Relaxed structures from a DFT study of interstitial H in amorphous Sn-Zn oxide (Sn:Zn = 1:1)

They can include metastable forms and reference structures, such as a clean host or a free molecule. Learned potentials proposed many of the starting structures, and made any amorphous part.

A periodic cell (HO93Sn31Zn31, charge +1), relaxed in r2SCAN:
156
Lattice="12.3916 0 0 0 12.3916 0 0 0 12.3916" pbc="T T T"
Zn 2.184 12.162 0.041
O 8.918 4.591 0.121
O 2.241 5.389 0.352
O 12.167 7.011 0.402
Zn 4.213 5.47 0.627
O 3.816 11.023 0.567
O 8.571 10.165 0.841
Sn 7.905 12.115 0.757
O 5.759 8.949 0.861
O 7.719 1.847 0.993
Sn 12.201 2.74 0.972
Zn 0.959 9.561 0.986
O 0.769 11.483 1.044
O 1.776 2.207 1.16
Zn 5.903 2.634 1.334
O 7.34 6.994 1.254
O 10.374 2.159 1.395
O 2.661 8.696 1.622
Zn 10.274 9.904 1.644
O 4.49 1.408 1.919
Sn 8.189 5.271 1.877
O 10.058 6.182 1.874
O 6.387 11.654 1.91
O 6.375 4.416 1.994
Zn 1.64 4.861 2.138
O 11.921 9.036 2.239
O 4.396 6.471 2.345
Sn 4.478 11.759 2.289
Zn 11.768 6.973 2.479
Sn 6.023 7.82 2.642
O 8.92 12.358 2.596
O 12.328 3.875 2.674
Sn 8.88 1.984 2.802
Zn 0.804 12.117 2.761
Sn 2.855 1.968 3.02
O 3.113 3.955 3.086
O 1.24 6.509 3.079
O 7.499 9.052 3.113
O 2.741 12.248 3.145
O 8.84 3.954 3.235
Sn 2.867 7.681 3.342
Zn 5.277 4.986 3.497
O 4.54 8.72 3.673
Zn 7.03 12.105 3.736
O 0.97 1.577 3.838
O 6.957 1.691 3.781
O 10.087 10.04 3.761
O 6.56 6.46 4.108
O 10.362 1.702 4.218
O 5.13 11.315 4.18
O 12.19 11.454 4.229
Sn 11.98 9.402 4.283
Sn 11.98 2.979 4.513
O 1.639 9.051 4.503
Zn 10.209 12.101 4.464
O 11.639 7.363 4.562
Sn 8.395 9.542 4.739
O 3.823 1.743 4.856
Zn 3.047 4.412 5.038
Zn 8.749 4.219 5.12
Zn 0.859 6.274 5.13
O 3.005 6.49 5.083
O 5.018 4.093 5.213
Zn 5.095 9.653 5.23
O 8.135 11.461 5.206
Zn 3.816 12.227 5.309
Zn 0.806 0.242 5.442
Sn 5.803 2.242 5.37
O 1.057 4.253 5.399
O 10.707 4.224 5.567
O 8.649 6.023 5.867
Zn 10.322 6.988 5.873
O 6.784 8.882 5.859
O 7.588 3.02 6.088
Sn 6.898 6.888 6.103
O 9.575 8.824 6.191
O 2.223 11.575 6.173
O 5.642 0.386 6.319
O 12.384 1.821 6.315
O 12.144 9.591 6.393
Sn 1.777 9.598 6.516
O 3.804 9.083 6.619
O 10.686 11.897 6.568
O 5.262 6.17 6.918
Zn 7.192 11.683 6.929
H 2.667 1.263 7.078
Sn 3.388 6.913 7.084
O 1.441 7.494 7.07
Zn 1.314 3.364 7.198
O 2.867 4.881 7.433
Zn 4.787 4.349 7.522
Sn 10.482 10.108 7.517
O 9.727 2.372 7.576
Sn 10.591 4.248 7.569
O 11.02 6.237 7.609
O 5.62 2.669 7.699
Sn 11.153 1.018 7.753
O 2.605 1.91 7.797
O 8.569 10.762 8.044
Sn 7.699 2.661 8.062
O 7.398 7.289 8.135
Zn 5.173 0.835 8.182
O 8.69 4.596 8.348
O 6.037 10.277 8.277
O 7.328 0.677 8.52
O 12.219 3.646 8.488
O 2.133 9.857 8.496
Zn 9.267 6.642 8.598
Zn 0.239 6.89 8.596
Sn 4.124 9.896 8.723
O 9.708 8.521 8.839
O 4.191 7.762 8.853
Sn 7.611 9.145 8.902
O 3.884 12.073 8.932
O 0.247 0.783 9.042
O 11.515 10.42 9.259
O 10.174 0.272 9.413
Zn 2.631 4.495 9.488
O 4.574 4.922 9.543
Sn 2.231 0.862 9.598
O 1.478 5.973 9.825
O 7.237 2.943 10.033
Sn 8.322 12.078 10.015
Sn 5.433 6.716 10.084
Zn 1.042 9.691 10.052
O 12.232 7.999 10.199
O 1.988 2.847 10.291
O 10.023 5.856 10.328
Zn 12.004 3.174 10.4
O 9.947 3.001 10.452
Sn 8.564 4.448 10.482
O 8.525 10.087 10.544
O 6.732 8.248 10.571
Sn 10.539 9.068 10.631
O 4.388 9.979 10.693
O 1.314 11.632 10.679
Zn 5.661 3.799 10.759
O 6.855 5.499 10.813
Sn 11.675 12.14 10.781
Zn 4.835 11.849 11.222
O 3.415 0.851 11.323
O 6.744 12.108 11.356
Sn 1.346 6.784 11.605
O 1.932 8.751 11.622
O 12.089 1.529 11.664
O 4.269 7.036 11.71
O 9.32 0.187 11.758
O 11.26 10.443 11.904
Zn 2.982 2.707 12.036
O 9.539 7.896 11.97
Zn 9.465 2.134 12.075
O 11.915 4.306 12.106
Sn 10.559 5.926 12.297
O 4.657 3.629 12.361
Sn 7.643 8.613 12.375
Sn 3.897 8.974 12.384

A periodic cell (HO93Sn31Zn31, charge +1), relaxed in HSE06:
156
Lattice="12.3916 0 0 0 12.3916 0 0 0 12.3916" pbc="T T T"
Sn 3.901 8.965 0.009
Zn 2.189 12.097 0.026
O 8.905 4.606 0.105
O 2.231 5.426 0.361
O 12.153 7.005 0.389
Zn 4.2 5.483 0.626
O 3.833 11 0.592
O 8.554 10.16 0.818
Sn 7.894 12.118 0.752
O 5.768 8.919 0.864
O 7.715 1.845 1.01
Sn 12.192 2.752 0.969
Zn 0.949 9.535 1.014
O 0.782 11.452 1.05
O 1.76 2.246 1.175
Zn 5.902 2.652 1.329
O 7.365 6.996 1.276
O 10.376 2.167 1.399
O 2.666 8.675 1.626
Zn 10.19 9.891 1.751
O 4.479 1.424 1.916
Sn 8.198 5.258 1.863
O 10.053 6.171 1.854
O 6.381 11.667 1.904
O 6.39 4.426 2.005
Zn 1.636 4.856 2.143
O 11.889 9.031 2.256
Sn 4.481 11.789 2.284
O 4.408 6.473 2.353
Zn 11.761 6.974 2.477
Sn 6.038 7.821 2.65
O 8.917 12.356 2.576
O 12.32 3.859 2.683
Sn 8.884 1.976 2.797
Zn 0.814 12.116 2.756
Sn 2.849 1.977 3.022
O 3.098 3.95 3.103
O 1.247 6.515 3.075
O 7.523 9.036 3.131
O 2.748 12.27 3.131
O 8.832 3.944 3.224
Sn 2.879 7.67 3.343
Zn 5.303 5.003 3.514
O 4.548 8.702 3.67
Zn 7.027 12.11 3.731
O 0.975 1.577 3.849
O 6.976 1.691 3.798
O 10.09 10.032 3.799
O 6.557 6.484 4.125
O 10.368 1.699 4.201
O 5.116 11.312 4.163
O 12.191 11.437 4.214
Sn 11.992 9.392 4.293
Sn 11.982 2.967 4.516
O 1.643 9.037 4.51
Zn 10.214 12.102 4.48
O 11.644 7.36 4.565
O 3.851 1.747 4.83
Sn 8.392 9.544 4.761
Zn 3.052 4.41 5.049
Zn 8.747 4.215 5.114
Zn 0.868 6.261 5.111
O 2.997 6.492 5.087
O 5.032 4.084 5.215
Zn 5.088 9.645 5.222
O 8.136 11.459 5.194
Zn 3.81 12.242 5.287
Zn 0.789 0.224 5.438
Sn 5.815 2.243 5.371
O 1.049 4.233 5.407
O 10.704 4.196 5.576
O 8.639 6.024 5.861
Zn 10.321 6.979 5.873
O 6.786 8.883 5.854
O 7.594 3.007 6.099
Sn 6.905 6.902 6.109
O 9.585 8.819 6.185
O 2.223 11.567 6.162
O 5.657 0.398 6.311
O 12.365 1.804 6.318
O 12.156 9.597 6.383
Sn 1.786 9.593 6.519
O 3.802 9.078 6.62
O 10.695 11.893 6.575
O 5.265 6.189 6.897
Zn 7.212 11.706 6.928
H 2.573 1.171 7.099
Sn 3.396 6.918 7.08
O 1.465 7.509 7.093
Zn 1.3 3.329 7.201
O 2.878 4.89 7.427
Zn 4.803 4.365 7.518
Sn 10.483 10.101 7.506
O 9.732 2.365 7.598
Sn 10.589 4.238 7.566
O 11.018 6.22 7.609
O 5.63 2.676 7.701
Sn 11.146 1.007 7.76
O 2.584 1.853 7.781
O 8.571 10.741 8.005
Sn 7.702 2.658 8.064
O 7.411 7.313 8.124
Zn 5.157 0.843 8.161
O 8.704 4.585 8.344
O 6.032 10.266 8.295
O 7.352 0.68 8.532
O 12.206 3.648 8.493
O 2.154 9.864 8.492
Zn 9.274 6.648 8.6
Zn 0.238 6.896 8.603
Sn 4.13 9.888 8.736
O 4.214 7.765 8.843
O 9.707 8.53 8.843
Sn 7.619 9.158 8.897
O 0.241 0.808 9.048
O 3.895 12.08 8.96
O 11.52 10.418 9.213
O 10.175 0.261 9.419
Zn 2.638 4.519 9.488
O 4.582 4.961 9.535
Sn 2.24 0.868 9.611
O 1.463 5.978 9.849
O 7.23 2.968 10.015
Zn 1.042 9.693 10.044
Sn 8.323 12.091 10.03
Sn 5.437 6.739 10.091
O 12.224 8.02 10.202
O 2.062 2.837 10.274
O 10.014 5.849 10.332
Zn 11.943 3.177 10.403
O 9.915 3.001 10.461
Sn 8.556 4.455 10.471
O 8.53 10.116 10.509
O 6.75 8.257 10.571
Sn 10.537 9.1 10.614
Zn 5.654 3.83 10.744
O 4.372 9.964 10.706
O 1.315 11.645 10.652
O 6.863 5.52 10.786
Sn 11.692 12.159 10.753
Zn 4.836 11.836 11.21
O 3.403 0.824 11.342
O 6.742 12.114 11.357
Sn 1.334 6.797 11.611
O 1.937 8.74 11.633
O 12.082 1.535 11.665
O 4.29 7.049 11.712
O 9.288 0.204 11.762
O 11.26 10.49 11.837
O 9.536 7.913 11.94
Zn 2.998 2.677 12.049
Zn 9.449 2.138 12.091
O 11.89 4.307 12.113
Sn 10.548 5.935 12.286
O 4.662 3.64 12.354
Sn 7.645 8.591 12.378

A periodic cell (O93Sn31Zn31), relaxed in r2SCAN:
155
Lattice="12.3916 0 0 0 12.3916 0 0 0 12.3916" pbc="T T T"
Sn 3.884 8.997 0.005
Zn 2.201 12.153 0.027
O 8.916 4.601 0.117
O 2.231 5.405 0.361
O 12.168 7.024 0.411
Zn 4.203 5.477 0.622
O 3.808 11.028 0.567
O 8.558 10.164 0.835
Sn 7.884 12.118 0.751
O 5.767 8.957 0.853
O 7.716 1.837 0.987
Sn 12.196 2.748 0.987
Zn 0.883 9.566 0.962
O 0.781 11.496 1.047
O 1.77 2.223 1.179
O 7.345 7 1.233
Zn 5.908 2.635 1.321
O 10.366 2.167 1.401
O 2.619 8.696 1.618
Zn 10.139 9.878 1.814
O 4.491 1.413 1.9
Sn 8.189 5.274 1.878
O 10.058 6.182 1.883
O 6.391 11.637 1.928
O 6.378 4.418 1.973
Zn 1.635 4.867 2.144
O 4.405 6.491 2.326
O 11.855 9.051 2.262
Sn 4.479 11.767 2.278
Zn 11.768 6.973 2.491
Sn 6.052 7.842 2.631
O 8.915 12.343 2.598
O 12.329 3.872 2.695
Sn 8.881 1.972 2.797
Zn 0.818 12.109 2.772
Sn 2.862 1.988 3.01
O 3.121 3.976 3.081
O 1.236 6.506 3.094
O 7.588 9.01 3.129
O 2.751 12.265 3.149
O 8.836 3.943 3.23
Sn 2.875 7.678 3.33
Zn 5.263 4.999 3.461
O 4.551 8.738 3.641
O 6.959 1.692 3.757
Zn 7.023 12.107 3.755
O 0.989 1.574 3.857
O 10.08 10.096 3.858
O 6.572 6.458 4.075
O 10.374 1.697 4.218
O 5.113 11.326 4.18
Sn 11.989 9.402 4.303
O 12.233 11.451 4.257
Sn 12.007 2.968 4.537
O 1.642 9.031 4.496
Zn 10.26 12.118 4.502
O 11.645 7.358 4.567
O 3.841 1.787 4.821
Sn 8.361 9.574 4.805
Zn 8.783 4.184 5.124
Zn 3.076 4.39 5.065
O 3.036 6.487 5.067
O 5.062 4.12 5.178
Zn 0.884 6.253 5.152
Zn 5.066 9.665 5.221
Sn 5.829 2.272 5.348
O 8.04 11.471 5.278
Zn 3.782 12.272 5.286
O 1.092 4.211 5.43
Zn 0.881 0.248 5.479
O 10.733 4.211 5.577
O 8.658 5.997 5.833
O 6.744 8.854 5.844
Zn 10.322 6.966 5.865
O 7.635 2.965 6.077
Sn 6.912 6.866 6.075
O 9.557 8.793 6.207
O 2.249 11.509 6.157
O 5.574 0.434 6.316
O 0 1.784 6.336
O 12.143 9.568 6.4
Sn 1.781 9.563 6.513
O 3.806 9.052 6.611
O 10.671 11.868 6.569
O 5.286 6.172 6.919
O 1.441 7.459 7.042
Zn 7.077 11.718 7.024
Sn 3.407 6.908 7.075
Zn 1.405 3.178 7.207
O 2.905 4.893 7.418
Sn 10.476 10.076 7.526
O 9.759 2.364 7.586
Sn 10.636 4.223 7.586
Zn 4.812 4.377 7.565
O 11.028 6.224 7.603
O 5.642 2.708 7.663
Sn 11.139 0.978 7.764
Zn 4.551 1.073 7.859
O 2.736 1.907 7.927
O 8.568 10.721 8.044
Sn 7.697 2.615 8.062
O 7.441 7.272 8.094
O 8.713 4.57 8.342
O 6.043 10.244 8.262
O 7.455 0.662 8.495
O 12.289 3.671 8.477
O 2.135 9.806 8.491
Zn 9.28 6.616 8.589
Zn 0.253 6.861 8.59
Sn 4.125 9.902 8.727
O 4.199 7.753 8.849
O 9.724 8.496 8.854
Sn 7.617 9.114 8.886
O 3.914 12.033 9.005
O 0.216 0.827 9.075
O 11.542 10.389 9.238
O 10.188 0.217 9.431
Zn 2.59 4.444 9.451
Sn 2.206 0.91 9.602
O 4.543 4.903 9.575
O 1.512 5.984 9.819
O 7.251 2.927 10.04
Zn 1.037 9.695 10.043
Sn 8.323 12.053 10.012
Sn 5.404 6.699 10.102
O 12.238 7.967 10.203
O 10.031 5.847 10.328
O 1.865 2.896 10.397
O 9.989 3.004 10.445
Zn 12.079 3.174 10.405
Sn 8.579 4.431 10.474
O 6.728 8.218 10.548
Sn 10.554 9.052 10.634
O 8.517 10.053 10.554
O 4.403 9.961 10.698
O 1.321 11.645 10.667
Zn 5.67 3.78 10.757
O 6.854 5.483 10.786
Sn 11.688 12.134 10.796
Zn 4.821 11.898 11.05
O 3.398 0.893 11.32
O 6.736 12.091 11.344
Sn 1.343 6.795 11.596
O 1.919 8.767 11.619
O 12.052 1.514 11.706
O 4.254 7.05 11.724
O 9.315 0.165 11.763
O 11.314 10.423 11.876
Zn 9.524 2.1 12.049
O 9.54 7.886 11.967
Zn 2.964 2.74 12.053
O 11.912 4.314 12.13
Sn 10.559 5.929 12.301
Sn 7.644 8.617 12.338
O 4.654 3.638 12.361

A periodic cell (O93Sn31Zn31), relaxed in HSE06:
155
Lattice="12.3916 0 0 0 12.3916 0 0 0 12.3916" pbc="T T T"
Sn 3.894 8.989 0.015
Zn 2.204 12.096 0.008
O 8.907 4.612 0.1
O 2.224 5.442 0.371
O 12.155 7.017 0.398
Zn 4.193 5.487 0.622
O 3.814 11.006 0.592
Sn 7.871 12.124 0.745
O 8.539 10.163 0.817
O 5.775 8.927 0.858
O 7.708 1.835 1.005
Sn 12.188 2.755 0.99
Zn 0.899 9.541 1.006
O 0.794 11.462 1.052
O 1.753 2.25 1.194
Zn 5.903 2.65 1.316
O 7.371 7.001 1.259
O 10.367 2.176 1.405
O 2.636 8.672 1.621
O 4.478 1.427 1.9
Sn 8.198 5.258 1.861
O 10.056 6.165 1.862
Zn 10.091 9.891 1.864
O 6.382 11.652 1.918
O 6.391 4.428 1.98
Zn 1.63 4.863 2.151
O 4.416 6.487 2.337
O 11.833 9.047 2.275
Sn 4.479 11.793 2.272
Zn 11.759 6.977 2.49
Sn 6.064 7.838 2.642
O 8.91 12.343 2.576
O 12.323 3.853 2.706
Sn 8.882 1.964 2.791
Zn 0.828 12.108 2.768
Sn 2.854 1.992 3.016
O 3.103 3.967 3.096
O 1.242 6.512 3.092
O 7.595 9.005 3.147
O 2.756 12.284 3.135
O 8.823 3.933 3.221
Sn 2.886 7.664 3.332
Zn 5.292 5.012 3.481
O 4.557 8.715 3.641
Zn 7.019 12.108 3.747
O 6.976 1.69 3.778
O 0.992 1.572 3.868
O 10.082 10.092 3.882
O 6.568 6.48 4.096
O 10.377 1.693 4.2
O 5.099 11.32 4.161
O 12.233 11.435 4.242
Sn 11.993 9.393 4.307
Sn 12.007 2.956 4.54
O 1.64 9.012 4.501
Zn 10.269 12.118 4.515
O 11.645 7.357 4.569
O 3.858 1.783 4.805
Sn 8.362 9.576 4.817
Zn 8.776 4.18 5.12
Zn 3.076 4.391 5.071
Zn 0.892 6.251 5.142
O 3.029 6.488 5.072
O 5.066 4.103 5.18
Zn 5.064 9.652 5.213
O 8.034 11.464 5.266
Zn 3.778 12.274 5.266
Sn 5.835 2.266 5.352
O 1.083 4.194 5.438
Zn 0.866 0.227 5.48
O 10.726 4.181 5.586
O 8.646 5.997 5.833
O 6.751 8.856 5.84
Zn 10.32 6.958 5.867
O 7.631 2.96 6.091
Sn 6.919 6.881 6.085
O 2.249 11.488 6.136
O 9.566 8.79 6.198
O 5.579 0.444 6.316
O 12.372 1.764 6.337
O 12.15 9.572 6.39
Sn 1.786 9.554 6.512
O 3.803 9.043 6.61
O 10.678 11.866 6.579
O 5.29 6.186 6.899
Zn 7.088 11.726 7.025
Sn 3.416 6.914 7.072
O 1.461 7.469 7.059
Zn 1.38 3.154 7.209
O 2.917 4.912 7.422
Sn 10.474 10.071 7.515
O 9.758 2.357 7.605
Sn 10.63 4.214 7.584
Zn 4.824 4.391 7.563
O 11.025 6.208 7.603
O 5.648 2.712 7.676
Sn 11.128 0.972 7.771
Zn 4.544 1.077 7.856
O 2.722 1.888 7.929
O 8.567 10.7 8.006
Sn 7.696 2.611 8.065
O 7.446 7.295 8.09
O 8.727 4.562 8.341
O 6.037 10.233 8.277
O 7.481 0.663 8.505
O 12.275 3.67 8.475
O 2.152 9.804 8.486
Zn 9.282 6.621 8.591
Zn 0.249 6.867 8.597
Sn 4.128 9.896 8.737
O 4.225 7.755 8.842
O 9.719 8.503 8.856
Sn 7.623 9.126 8.885
O 3.914 12.031 9.011
O 0.207 0.846 9.078
O 11.538 10.388 9.2
O 10.189 0.209 9.438
Zn 2.596 4.471 9.46
Sn 2.204 0.916 9.606
O 4.551 4.936 9.574
O 1.486 5.985 9.848
O 7.256 2.946 10.026
Zn 1.037 9.695 10.036
Sn 8.324 12.064 10.026
Sn 5.415 6.719 10.107
O 12.231 7.993 10.206
O 10.024 5.847 10.336
O 1.887 2.892 10.39
Zn 12.077 3.174 10.409
O 9.985 3.013 10.453
Sn 8.584 4.433 10.462
O 8.521 10.083 10.521
O 6.748 8.228 10.555
Sn 10.549 9.077 10.617
O 1.314 11.655 10.641
Zn 5.672 3.808 10.745
O 4.386 9.955 10.707
O 6.868 5.499 10.752
Sn 11.697 12.15 10.774
Zn 4.824 11.896 11.022
O 3.383 0.874 11.319
O 6.733 12.102 11.34
Sn 1.333 6.808 11.607
O 1.93 8.754 11.629
O 12.043 1.509 11.716
O 4.281 7.061 11.724
O 9.284 0.181 11.766
O 11.296 10.464 11.823
O 9.538 7.904 11.942
Zn 9.532 2.101 12.052
Zn 2.97 2.712 12.062
O 11.898 4.312 12.142
O 4.655 3.644 12.35
Sn 10.553 5.931 12.29
Sn 7.647 8.598 12.349

A periodic cell (HO93Sn31Zn31, net moment 1 μB), relaxed in r2SCAN:
156
Lattice="12.3916 0 0 0 12.3916 0 0 0 12.3916" pbc="T T T"
Sn 3.88 9.012 0.021
Zn 2.185 12.142 0.047
O 8.916 4.627 0.126
O 2.236 5.407 0.376
O 12.175 7.04 0.419
Zn 4.214 5.485 0.634
O 3.805 11.038 0.585
O 8.555 10.182 0.847
Sn 7.876 12.134 0.761
O 5.769 8.97 0.855
O 7.71 1.846 0.998
Sn 12.196 2.767 0.999
Zn 0.865 9.562 0.97
O 0.763 11.492 1.058
O 1.768 2.245 1.191
O 7.342 7.011 1.228
Zn 5.907 2.657 1.309
O 10.362 2.186 1.405
O 2.608 8.704 1.626
Zn 10.119 9.88 1.842
O 4.495 1.431 1.906
Sn 8.186 5.291 1.889
O 10.058 6.197 1.897
O 6.389 11.637 1.944
O 6.376 4.432 1.983
Zn 1.639 4.879 2.159
O 4.406 6.508 2.334
O 11.841 9.058 2.278
Sn 4.478 11.786 2.296
Zn 11.768 6.981 2.507
Sn 6.057 7.856 2.634
O 8.912 12.357 2.608
O 12.327 3.89 2.705
Sn 8.876 1.986 2.801
Zn 0.816 12.122 2.777
Sn 2.866 2.002 3.02
O 3.126 3.992 3.098
O 1.238 6.52 3.105
O 7.613 9 3.134
O 2.744 12.286 3.145
O 8.834 3.956 3.236
Sn 2.877 7.694 3.34
Zn 5.259 5.009 3.47
O 4.555 8.762 3.636
O 6.955 1.702 3.767
Zn 7.023 12.121 3.765
O 0.989 1.59 3.864
O 10.08 10.117 3.88
O 6.573 6.468 4.074
O 10.375 1.712 4.221
O 5.106 11.353 4.203
Sn 11.991 9.415 4.315
O 12.238 11.464 4.266
Sn 12.008 2.981 4.544
O 1.644 9.047 4.507
Zn 10.27 12.136 4.506
O 11.648 7.371 4.582
O 3.845 1.802 4.83
Sn 8.358 9.588 4.816
Zn 8.791 4.192 5.13
Zn 3.08 4.405 5.083
O 3.038 6.506 5.074
O 5.072 4.134 5.191
Zn 0.886 6.262 5.16
Zn 5.059 9.681 5.226
O 8.021 11.479 5.295
Zn 3.8 12.301 5.346
Sn 5.834 2.283 5.362
O 1.092 4.22 5.437
Zn 0.896 0.263 5.477
O 10.738 4.224 5.587
O 8.659 6.006 5.828
O 6.737 8.865 5.843
Zn 10.321 6.976 5.872
O 7.662 2.952 6.071
Sn 6.915 6.878 6.072
O 9.552 8.802 6.22
O 2.251 11.523 6.171
O 0.006 1.789 6.344
O 5.557 0.46 6.362
O 12.143 9.582 6.411
Sn 1.782 9.579 6.525
O 3.807 9.066 6.622
O 10.657 11.875 6.574
O 5.287 6.196 6.919
Zn 7.064 11.72 7.036
Sn 3.409 6.926 7.084
O 1.445 7.477 7.055
Zn 1.414 3.178 7.208
O 2.904 4.905 7.405
Sn 10.471 10.084 7.536
O 9.782 2.374 7.595
Sn 10.653 4.236 7.596
Zn 4.813 4.401 7.556
O 11.036 6.238 7.61
O 5.679 2.75 7.658
Sn 11.147 0.975 7.769
O 2.751 1.922 7.945
Zn 4.609 1.127 7.96
Sn 7.733 2.618 8.056
O 7.455 7.278 8.082
O 8.564 10.726 8.068
O 8.728 4.58 8.348
O 6.043 10.245 8.277
O 7.449 0.668 8.496
O 12.31 3.692 8.484
O 2.139 9.825 8.504
Zn 9.285 6.625 8.585
Zn 0.259 6.875 8.6
Sn 4.127 9.909 8.745
O 4.202 7.761 8.864
O 9.722 8.506 8.868
Sn 7.612 9.108 8.896
O 3.923 12.047 9.035
O 0.218 0.838 9.086
O 11.538 10.401 9.243
O 10.183 0.231 9.439
Zn 2.573 4.441 9.446
Sn 2.208 0.922 9.614
O 4.512 4.921 9.56
O 1.51 5.99 9.831
O 7.322 2.896 10.045
Sn 8.314 12.056 10.016
Sn 5.382 6.684 10.129
Zn 1.034 9.703 10.052
H 4.861 2.234 10.194
O 12.239 7.978 10.209
O 10.007 5.878 10.344
O 1.858 2.901 10.415
Zn 12.097 3.19 10.414
O 10.013 3.037 10.454
Sn 8.578 4.444 10.489
O 6.753 8.16 10.554
Sn 10.556 9.056 10.644
O 8.488 10.048 10.573
Zn 5.623 3.668 10.658
O 4.421 9.964 10.715
O 1.317 11.653 10.676
O 6.778 5.378 10.782
Sn 11.685 12.143 10.801
Zn 4.817 11.913 11.065
O 3.37 0.886 11.358
O 6.731 12.101 11.354
Sn 1.354 6.799 11.61
O 1.92 8.776 11.625
O 12.035 1.524 11.719
O 4.238 7.061 11.742
O 9.306 0.17 11.767
O 11.311 10.433 11.878
Zn 9.559 2.095 12.037
O 9.549 7.907 11.993
Zn 2.971 2.756 12.069
O 11.914 4.334 12.14
Sn 10.56 5.947 12.315
Sn 7.647 8.637 12.341
O 4.662 3.666 12.36

A periodic cell (HO93Sn31Zn31, net moment 1 μB), relaxed in HSE06:
156
Lattice="12.3916 0 0 0 12.3916 0 0 0 12.3916" pbc="T T T"
Sn 3.891 9.004 0.027
Zn 2.204 12.109 0.025
O 8.907 4.631 0.108
O 2.223 5.447 0.379
O 12.156 7.03 0.406
Zn 4.197 5.505 0.635
O 3.818 11.028 0.593
O 8.539 10.177 0.827
Sn 7.869 12.138 0.752
O 5.775 8.942 0.862
O 7.703 1.843 1.013
Sn 12.185 2.768 0.999
Zn 0.888 9.552 1.012
O 0.789 11.474 1.06
O 1.749 2.256 1.199
Zn 5.902 2.669 1.319
O 7.37 7.016 1.262
O 10.363 2.187 1.407
O 2.635 8.695 1.633
O 4.48 1.442 1.908
Sn 8.198 5.272 1.869
O 10.056 6.179 1.873
Zn 10.076 9.894 1.888
O 6.382 11.658 1.927
O 6.393 4.441 1.994
Zn 1.629 4.877 2.161
O 4.417 6.505 2.347
O 11.827 9.06 2.288
Sn 4.481 11.809 2.283
Zn 11.758 6.99 2.5
Sn 6.068 7.855 2.648
O 8.907 12.354 2.586
O 12.323 3.866 2.712
Sn 8.878 1.976 2.794
Zn 0.827 12.121 2.775
Sn 2.857 2.004 3.025
O 3.102 3.979 3.104
O 1.244 6.528 3.098
O 2.754 12.298 3.136
O 8.826 3.945 3.225
O 7.608 9.013 3.156
Sn 2.889 7.681 3.341
Zn 5.294 5.027 3.49
O 4.561 8.733 3.646
O 6.973 1.7 3.786
Zn 7.021 12.12 3.754
O 0.993 1.585 3.874
O 10.083 10.109 3.9
O 6.57 6.495 4.099
O 10.379 1.706 4.203
O 5.098 11.338 4.174
Sn 11.996 9.406 4.319
O 12.238 11.447 4.253
Sn 12.008 2.967 4.546
O 1.642 9.026 4.512
Zn 10.276 12.133 4.522
O 11.649 7.37 4.579
O 3.86 1.796 4.814
Sn 8.362 9.589 4.83
Zn 8.783 4.191 5.123
Zn 3.079 4.404 5.079
Zn 0.895 6.262 5.147
O 3.03 6.504 5.078
O 5.071 4.115 5.187
Zn 5.063 9.668 5.221
O 8.025 11.474 5.28
Zn 3.79 12.293 5.298
Sn 5.838 2.278 5.364
O 1.083 4.205 5.441
Zn 0.877 0.24 5.483
O 10.731 4.193 5.594
O 8.65 6.009 5.83
O 6.75 8.867 5.847
Zn 10.322 6.97 5.875
O 7.645 2.962 6.089
Sn 6.923 6.892 6.088
O 2.253 11.501 6.148
O 9.566 8.802 6.212
O 5.571 0.459 6.339
O 12.377 1.773 6.343
O 12.152 9.584 6.402
Sn 1.788 9.567 6.524
O 3.806 9.056 6.623
O 10.672 11.874 6.587
O 5.293 6.201 6.902
Zn 7.083 11.732 7.036
Sn 3.42 6.926 7.08
O 1.466 7.483 7.069
Zn 1.385 3.164 7.209
O 2.916 4.922 7.417
Sn 10.475 10.081 7.527
O 9.771 2.368 7.609
Sn 10.638 4.227 7.592
Zn 4.824 4.406 7.565
O 11.032 6.221 7.61
O 5.667 2.736 7.668
Sn 11.134 0.978 7.776
Zn 4.574 1.105 7.906
O 2.732 1.907 7.939
O 8.568 10.71 8.03
Sn 7.716 2.618 8.062
O 7.46 7.303 8.087
O 8.736 4.574 8.345
O 6.04 10.238 8.291
O 7.481 0.669 8.507
O 12.284 3.682 8.479
O 2.154 9.815 8.499
Zn 9.29 6.631 8.595
Zn 0.254 6.881 8.604
Sn 4.131 9.898 8.746
O 4.229 7.759 8.853
O 9.725 8.514 8.867
Sn 7.624 9.125 8.897
O 3.916 12.038 9.025
O 0.213 0.846 9.08
O 11.543 10.401 9.211
O 10.19 0.222 9.444
Zn 2.586 4.473 9.458
Sn 2.206 0.931 9.608
O 4.532 4.943 9.57
O 1.485 5.992 9.856
O 7.292 2.935 10.023
Zn 1.039 9.707 10.048
Sn 8.324 12.066 10.027
Sn 5.403 6.706 10.128
O 12.234 8.002 10.213
O 10.008 5.868 10.348
H 4.766 2.101 10.402
O 1.872 2.901 10.402
Zn 12.081 3.194 10.416
O 9.998 3.041 10.457
Sn 8.576 4.444 10.473
O 8.512 10.079 10.539
O 6.759 8.201 10.562
Sn 10.553 9.084 10.629
Zn 5.628 3.723 10.694
O 4.395 9.957 10.716
O 1.327 11.677 10.657
O 6.823 5.444 10.761
Sn 11.702 12.159 10.777
Zn 4.83 11.893 11.03
O 3.394 0.897 11.328
O 6.736 12.104 11.345
Sn 1.335 6.817 11.615
O 1.928 8.767 11.639
O 12.03 1.52 11.723
O 4.269 7.074 11.737
O 9.282 0.187 11.768
O 11.306 10.473 11.828
Zn 9.557 2.1 12.042
O 9.544 7.919 11.961
Zn 2.955 2.756 12.078
O 11.9 4.327 12.152
Sn 10.552 5.944 12.301
O 4.649 3.675 12.371
Sn 7.65 8.615 12.352
